Relaxed crystal structures

Rb2TiTeO6 (R3), relaxed in HSE06:
{"group": "R3", "cell": {"a": 5.34, "c": 19.457}, "sites": [["Rb", "3a", 0, 0, 0], ["Rb", "3a", 0, 0, 0.2717], ["Ti", "3a", 0, 0, 0.471], ["Te", "3a", 0, 0, 0.7999], ["O", "9b", 0.0807, 0.3363, 0.4112], ["O", "9b", 0.0809, 0.7385, 0.525]]}

K2TiTeO6 (R3), relaxed in HSE06:
{"group": "R3", "cell": {"a": 5.303, "c": 18.198}, "sites": [["K", "3a", 0, 0, 0], ["K", "3a", 0, 0, 0.279], ["Ti", "3a", 0, 0, 0.4761], ["Te", "3a", 0, 0, 0.8018], ["O", "9b", -0.0013, 0.4062, 0.0773], ["O", "9b", 0.075, 0.7309, 0.5316]]}

NaLaTi2O6 (R3), relaxed in HSE06:
{"group": "R3", "cell": {"a": 5.453, "c": 13.364}, "sites": [["Na", "3a", 0, 0, 0], ["La", "3a", 0, 0, 0.4977], ["Ti", "3a", 0, 0, 0.2472], ["Ti", "3a", 0, 0, 0.7461], ["O", "9b", 0.1122, 0.7788, 0.8209], ["O", "9b", 0.1165, 0.3342, 0.3207]]}
